Relaxed structures: C2/m Pt3Si(11-1) on P4/nmm InBi(102)

4 cells of Pt3Si(11-1) on 2 of InBi(102), with [314] along [010]; the film is strained by +0.9% and −0.4% in the plane and −0.1% along its normal. The learned potential PET-MAD placed the film on the substrate, for up to three pairs of terminations. DFT then relaxed up to 6 Å on each side of the interface, with the rest of the substrate held and the rest of the film rigid, and the same atoms of each slab alone.

The interface (24 Bi, 24 In, 72 Pt and 24 Si atoms), relaxed in r2SCAN+rVV10:
144
Lattice="9.7347 0 0 0 11.0201 0 0 0 40.32" pbc="T T F"
Bi 2.424 1.462 7.121
Bi 7.291 1.462 7.121
In 2.43 9.543 7.745
In 7.298 9.543 7.745
In 4.86 0.654 8.732
In 9.728 0.654 8.732
Bi 4.861 8.648 9.206
Bi 9.729 8.648 9.206
Bi 2.415 5.752 9.29
Bi 7.282 5.752 9.29
In 2.437 2.772 9.874
In 7.304 2.772 9.874
In 4.855 4.87 10.9
In 9.722 4.87 10.9
Bi 2.432 9.985 11.448
Bi 7.299 9.985 11.448
Bi 0.008 1.83 11.52
Bi 4.875 1.83 11.52
In 2.434 6.969 12.063
In 7.301 6.969 12.063
In 0 9.141 13.167
In 4.867 9.141 13.167
Bi 0 6.102 13.702
Bi 4.867 6.102 13.702
Bi 2.434 3.31 13.772
Bi 7.301 3.31 13.772
In 2.434 0.271 14.307
In 7.301 0.271 14.307
In 4.904 2.294 15.389
In 9.706 2.665 15.394
Bi 4.913 10.315 15.998
Bi 9.685 10.593 16.016
Bi 3.115 7.428 16.536
In 0.13 7.5 16.493
In 6.59 4.727 16.639
In 3.141 4.439 16.674
Bi 6.963 7.76 17.222
Bi 2.465 0.632 18.023
In 0.768 3.328 18.043
Bi 7.348 1.002 18.356
Bi 4.623 2.724 19.051
Bi 4.595 6.694 19.294
Bi 1.213 6.023 19.502
In 1.807 9.029 19.53
Bi 7.964 4.128 19.588
In 5.444 10.153 19.734
In 8.271 8.198 19.82
In 0.54 1.261 20.232
Pt 8.108 10.921 20.756
Pt 3.942 8.564 21.312
Pt 8.971 6.028 21.49
Pt 4.217 3.105 21.672
Pt 0.013 3.299 21.934
Pt 0.112 8.854 21.89
Si 6.917 1.476 22.02
Pt 4.758 5.846 22.015
Pt 4.727 0.326 22.068
Si 2.202 4.202 22.125
Pt 2.078 6.634 22.147
Pt 6.966 3.857 22.171
Si 6.866 6.819 22.164
Si 2.246 10.02 22.181
Pt 6.816 9.194 22.267
Pt 2.138 1.36 22.355
Si 0.252 1.747 23.846
Si 0.318 7.265 23.774
Pt 7.948 0.452 23.923
Si 5.197 4.409 23.909
Pt 5.666 2.067 24.015
Pt 0.812 4.902 24.023
Pt 3.07 8.701 24.015
Si 5.202 9.907 23.963
Pt 0.78 10.429 24.012
Pt 7.981 5.963 24.098
Pt 5.59 7.544 24.07
Pt 3.09 3.21 24.177
Pt 8.246 3.248 24.62
Pt 3.363 5.996 24.648
Pt 8.28 8.78 24.594
Pt 3.406 0.45 24.675
Pt 1.062 8.219 25.85
Pt 1.049 2.708 25.893
Pt 5.958 5.442 25.903
Pt 5.999 10.978 25.899
Pt 6.27 2.787 26.542
Pt 6.287 8.309 26.54
Pt 1.395 0.05 26.55
Si 4.159 1.557 26.572
Si 9.027 4.312 26.572
Pt 1.401 5.565 26.557
Si 4.159 7.067 26.572
Si 9.027 9.822 26.572
Pt 8.568 1.17 26.692
Pt 3.7 3.925 26.692
Pt 8.568 6.68 26.692
Pt 3.7 9.435 26.692
Pt 2.499 1.851 28.311
Pt 7.366 4.606 28.311
Pt 2.499 7.361 28.311
Pt 7.366 10.117 28.311
Si 6.909 1.463 28.434
Si 2.042 4.218 28.434
Si 6.909 6.973 28.434
Si 2.042 9.728 28.434
Pt 4.8 0.232 28.507
Pt 9.668 2.987 28.507
Pt 4.8 5.742 28.507
Pt 9.668 8.497 28.507
Pt 0.235 0.323 29.125
Pt 5.102 3.079 29.125
Pt 0.235 5.834 29.125
Pt 5.102 8.588 29.125
Pt 7.601 2.585 30.361
Pt 2.734 5.34 30.361
Pt 7.601 8.095 30.361
Pt 2.734 10.85 30.361
Pt 3.056 2.624 30.86
Pt 7.923 5.379 30.86
Pt 3.056 8.134 30.86
Pt 7.923 10.889 30.86
Pt 5.307 0.94 31.037
Pt 0.439 3.695 31.037
Pt 5.307 6.45 31.037
Pt 0.439 9.205 31.037
Si 0.915 1.355 31.201
Si 5.783 4.11 31.201
Si 0.915 6.865 31.201
Si 5.783 9.62 31.201
Pt 8.822 1.834 32.808
Pt 3.955 4.589 32.808
Pt 8.822 7.344 32.808
Pt 3.955 10.099 32.808
Si 3.96 1.505 33.004
Pt 6.097 2.646 33.041
Si 8.827 4.26 33.004
Pt 1.23 5.401 33.041
Si 3.96 7.015 33.004
Pt 6.097 8.156 33.041
Si 8.827 9.77 33.004
Pt 1.23 10.911 33.041
Pt 1.906 2.594 33.262
Pt 6.773 5.349 33.262
Pt 1.906 8.104 33.262
Pt 6.773 10.859 33.262

The strained slab of C2/m Pt3Si(11-1) alone (72 Pt and 24 Si atoms), relaxed in r2SCAN+rVV10:
96
Lattice="9.7347 0 0 0 11.0201 0 0 0 25.6" pbc="T T F"
Pt 9.151 0.459 7.048
Pt 4.283 3.214 7.048
Pt 9.151 5.969 7.048
Pt 4.284 8.724 7.048
Pt 4.955 0.381 7.264
Si 7.075 1.519 7.311
Pt 0.088 3.136 7.264
Si 2.207 4.274 7.311
Pt 4.955 5.891 7.264
Si 7.075 7.029 7.311
Pt 0.088 8.646 7.264
Si 2.207 9.784 7.311
Pt 2.221 1.179 7.518
Pt 7.088 3.934 7.518
Pt 2.221 6.689 7.518
Pt 7.088 9.444 7.518
Si 0.382 1.677 9.115
Si 5.249 4.432 9.115
Si 0.382 7.187 9.115
Si 5.249 9.942 9.115
Pt 5.709 2.093 9.285
Pt 0.841 4.848 9.285
Pt 5.709 7.603 9.285
Pt 0.841 10.358 9.285
Pt 7.959 0.397 9.437
Pt 3.092 3.152 9.437
Pt 7.959 5.907 9.437
Pt 3.092 8.662 9.437
Pt 3.431 0.439 9.948
Pt 8.298 3.194 9.948
Pt 3.431 5.949 9.948
Pt 8.298 8.704 9.948
Pt 1.077 2.692 11.187
Pt 5.944 5.447 11.187
Pt 1.077 8.201 11.187
Pt 5.944 10.957 11.187
Pt 1.382 0.037 11.832
Pt 6.249 2.792 11.832
Pt 1.382 5.547 11.832
Pt 6.249 8.302 11.832
Si 4.146 1.563 11.862
Si 9.013 4.318 11.862
Si 4.146 7.073 11.862
Si 9.013 9.828 11.862
Pt 8.554 1.176 11.983
Pt 3.687 3.931 11.983
Pt 8.554 6.686 11.983
Pt 3.687 9.441 11.983
Pt 2.485 1.857 13.602
Pt 7.353 4.612 13.602
Pt 2.485 7.367 13.602
Pt 7.353 10.122 13.602
Si 6.895 1.469 13.725
Si 2.028 4.224 13.725
Si 6.895 6.979 13.725
Si 2.028 9.734 13.725
Pt 4.786 0.237 13.798
Pt 9.654 2.993 13.798
Pt 4.786 5.747 13.798
Pt 9.654 8.502 13.798
Pt 0.221 0.329 14.415
Pt 5.088 3.084 14.415
Pt 0.221 5.839 14.415
Pt 5.088 8.594 14.415
Pt 7.588 2.591 15.651
Pt 2.72 5.346 15.651
Pt 7.588 8.101 15.651
Pt 2.72 10.856 15.651
Pt 3.042 2.629 16.151
Pt 7.91 5.384 16.151
Pt 3.042 8.139 16.151
Pt 7.91 10.895 16.151
Pt 5.293 0.946 16.328
Pt 0.426 3.701 16.328
Pt 5.293 6.456 16.328
Pt 0.426 9.211 16.328
Si 0.902 1.36 16.492
Si 5.769 4.115 16.492
Si 0.902 6.87 16.492
Si 5.769 9.625 16.492
Pt 8.809 1.839 18.098
Pt 3.941 4.594 18.098
Pt 8.809 7.349 18.098
Pt 3.941 10.104 18.098
Si 3.946 1.511 18.295
Pt 6.084 2.652 18.332
Si 8.814 4.266 18.295
Pt 1.216 5.407 18.332
Si 3.946 7.021 18.295
Pt 6.084 8.162 18.332
Si 8.814 9.776 18.295
Pt 1.216 10.917 18.332
Pt 1.892 2.6 18.552
Pt 6.759 5.355 18.552
Pt 1.892 8.11 18.552
Pt 6.759 10.865 18.552

The interface (24 Bi, 24 In, 72 Pt and 24 Si atoms), relaxed in r2SCAN+rVV10:
144
Lattice="9.7347 0 0 0 11.0201 0 0 0 40.32" pbc="T T F"
Bi 2.424 1.462 7.137
Bi 7.291 1.462 7.137
In 2.43 9.543 7.761
In 7.298 9.543 7.761
In 4.86 0.654 8.749
In 9.728 0.654 8.749
Bi 4.861 8.648 9.222
Bi 9.729 8.648 9.222
Bi 2.415 5.752 9.307
Bi 7.282 5.752 9.307
In 2.437 2.772 9.891
In 7.304 2.772 9.891
In 4.855 4.87 10.916
In 9.722 4.87 10.916
Bi 0.008 1.83 11.537
Bi 4.875 1.83 11.537
Bi 2.432 9.985 11.464
Bi 7.299 9.985 11.464
In 2.434 6.969 12.08
In 7.301 6.969 12.08
In 0 9.141 13.183
In 4.867 9.141 13.183
Bi 0 6.102 13.719
Bi 4.867 6.102 13.719
Bi 2.434 3.31 13.789
Bi 7.301 3.31 13.789
In 2.434 0.271 14.324
In 7.301 0.271 14.324
In 4.936 2.319 15.453
In 9.724 2.502 15.46
Bi 9.643 10.348 16.014
Bi 4.881 10.361 16.075
Bi 2.317 7.883 16.608
Bi 7.756 7.562 16.685
In 0.283 5.524 16.809
In 2.956 4.069 16.949
In 4.94 6.369 16.862
In 7.074 4.113 17.052
Bi 2.2 1.089 17.804
Bi 9.491 2.872 18.96
Bi 7.047 0.481 19.255
In 2.47 8.953 19.352
In 8.127 8.526 19.467
Bi 5.075 3.638 19.732
Bi 1.105 5.808 19.91
Bi 5.165 7.381 19.94
In 0.343 10.797 19.976
In 3.75 0.937 20.316
Pt 3.568 5.42 21.198
Pt 8.641 1.474 21.438
Pt 4.011 9.511 21.51
Pt 0.609 3.547 21.597
Pt 8.906 7.076 21.561
Pt 5.96 0.486 21.818
Pt 6.647 8.725 21.929
Si 2.944 3.123 21.975
Pt 1.167 9.04 21.952
Pt 1.69 0.985 22.104
Pt 6.514 3.237 22.06
Si 8.365 4.802 22.063
Pt 6.273 5.981 22.1
Si 3.059 7.568 22.396
Si 8.042 10.521 22.466
Pt 1.348 5.918 22.792
Pt 3.928 0.333 23.729
Pt 8.79 8.757 23.843
Pt 8.723 3.173 23.866
Pt 4.073 6 23.896
Pt 4.212 3.114 23.965
Si 6.778 7.366 24.063
Pt 4.697 8.732 24.09
Si 1.789 10.403 24.061
Pt 9.381 0.503 24.198
Si 6.569 2.15 24.207
Pt 8.864 6.013 24.283
Pt 1.667 2.288 24.549
Si 2.197 4.583 24.495
Pt 1.827 8.007 24.512
Pt 6.656 10.771 24.486
Pt 6.398 4.734 24.622
Pt 5.288 1.522 26.145
Pt 0.443 4.337 26.109
Pt 5.479 7.113 26.106
Si 4.842 10.134 26.12
Si 0.012 7.425 26.171
Pt 0.49 9.794 26.157
Pt 2.768 0.359 26.278
Si 9.719 1.961 26.256
Pt 7.629 3.115 26.392
Si 4.854 4.807 26.382
Pt 2.785 5.976 26.359
Pt 7.679 8.709 26.356
Pt 7.926 0.373 26.86
Pt 3.059 3.128 26.86
Pt 7.926 5.883 26.86
Pt 3.059 8.638 26.86
Pt 0.766 0.809 28.137
Pt 5.634 3.564 28.137
Pt 0.766 6.319 28.137
Pt 5.634 9.074 28.137
Pt 5.886 0.767 28.702
Si 3.801 1.918 28.698
Pt 1.019 3.522 28.702
Si 8.668 4.673 28.698
Pt 5.886 6.277 28.702
Si 3.801 7.428 28.698
Pt 1.019 9.032 28.702
Si 8.668 10.183 28.698
Pt 8.168 2.299 28.97
Pt 3.3 5.054 28.97
Pt 8.168 7.809 28.97
Pt 3.3 10.564 28.97
Pt 2.144 1.655 30.387
Pt 7.011 4.41 30.387
Pt 2.144 7.165 30.387
Pt 7.011 9.92 30.387
Pt 9.341 0.425 30.652
Pt 4.473 3.18 30.652
Pt 9.341 5.935 30.652
Pt 4.473 8.69 30.652
Si 6.662 2.029 30.899
Si 1.794 4.784 30.899
Si 6.662 7.539 30.899
Si 1.794 10.294 30.899
Pt 4.794 0.413 31.225
Pt 9.661 3.169 31.225
Pt 4.794 5.924 31.225
Pt 9.661 8.678 31.225
Pt 7.251 0.57 32.721
Pt 2.384 3.326 32.721
Pt 7.251 6.081 32.721
Pt 2.384 8.836 32.721
Pt 2.645 0.526 32.891
Pt 7.512 3.281 32.891
Pt 2.645 6.036 32.891
Pt 7.512 8.791 32.891
Si 0.539 1.836 33.064
Si 5.406 4.591 33.064
Si 0.539 7.346 33.064
Si 5.406 10.101 33.064
Pt 4.895 2.362 33.205
Pt 0.027 5.117 33.205
Pt 4.895 7.872 33.205
Pt 0.027 10.627 33.205

The strained slab of C2/m Pt3Si(11-1) alone (72 Pt and 24 Si atoms), relaxed in r2SCAN+rVV10:
96
Lattice="9.7347 0 0 0 11.0201 0 0 0 25.6" pbc="T T F"
Pt 8.338 1.326 7.143
Si 3.522 1.78 7.135
Pt 3.47 4.081 7.143
Si 8.389 4.535 7.135
Pt 8.337 6.835 7.144
Si 3.521 7.29 7.136
Pt 3.471 9.591 7.143
Si 8.389 10.046 7.136
Pt 1.399 0.742 7.337
Pt 5.652 0.718 7.273
Pt 0.784 3.473 7.273
Pt 6.265 3.497 7.337
Pt 5.651 6.228 7.273
Pt 1.398 6.252 7.337
Pt 0.785 8.983 7.273
Pt 6.266 9.007 7.337
Pt 3.707 0.429 9.196
Si 6.53 1.935 9.173
Pt 8.574 3.184 9.196
Si 1.663 4.69 9.173
Pt 3.707 5.939 9.195
Si 6.531 7.444 9.172
Pt 8.575 8.695 9.196
Si 1.663 10.2 9.174
Pt 9.309 0.5 9.554
Pt 4.442 3.255 9.555
Pt 9.309 6.01 9.555
Pt 4.443 8.765 9.554
Pt 1.768 2.329 9.779
Pt 6.636 5.084 9.779
Pt 1.769 7.839 9.779
Pt 6.636 10.594 9.779
Pt 5.481 1.563 11.386
Pt 0.614 4.318 11.386
Pt 5.481 7.074 11.386
Pt 0.613 9.828 11.386
Si 4.909 10.211 11.45
Si 0.041 1.946 11.45
Si 4.909 4.702 11.45
Si 0.041 7.456 11.45
Pt 2.856 0.435 11.709
Pt 7.724 3.19 11.709
Pt 2.857 5.945 11.709
Pt 7.724 8.7 11.709
Pt 7.946 0.373 12.125
Pt 3.078 3.128 12.125
Pt 7.946 5.883 12.125
Pt 3.078 8.638 12.125
Pt 0.785 0.809 13.402
Pt 5.653 3.564 13.402
Pt 0.785 6.319 13.402
Pt 5.653 9.074 13.402
Pt 5.905 0.767 13.967
Si 3.82 1.919 13.964
Pt 1.038 3.522 13.967
Si 8.687 4.674 13.964
Pt 5.905 6.277 13.967
Si 3.82 7.429 13.964
Pt 1.038 9.033 13.967
Si 8.687 10.184 13.964
Pt 8.187 2.299 14.236
Pt 3.32 5.054 14.236
Pt 8.187 7.809 14.236
Pt 3.32 10.564 14.236
Pt 2.163 1.655 15.653
Pt 7.03 4.41 15.653
Pt 2.163 7.165 15.653
Pt 7.03 9.92 15.653
Pt 9.36 0.425 15.917
Pt 4.492 3.18 15.917
Pt 9.36 5.935 15.917
Pt 4.492 8.691 15.917
Si 6.681 2.029 16.164
Si 1.813 4.784 16.164
Si 6.681 7.539 16.164
Si 1.813 10.294 16.164
Pt 4.813 0.414 16.49
Pt 9.681 3.169 16.49
Pt 4.813 5.924 16.49
Pt 9.681 8.679 16.49
Pt 7.27 0.571 17.987
Pt 2.403 3.326 17.987
Pt 7.27 6.081 17.987
Pt 2.403 8.836 17.987
Pt 2.664 0.527 18.156
Pt 7.531 3.282 18.156
Pt 2.664 6.037 18.156
Pt 7.531 8.792 18.156
Si 0.558 1.837 18.329
Si 5.425 4.592 18.329
Si 0.558 7.347 18.329
Si 5.425 10.102 18.329
Pt 4.914 2.363 18.471
Pt 0.047 5.118 18.471
Pt 4.914 7.872 18.471
Pt 0.047 10.628 18.471
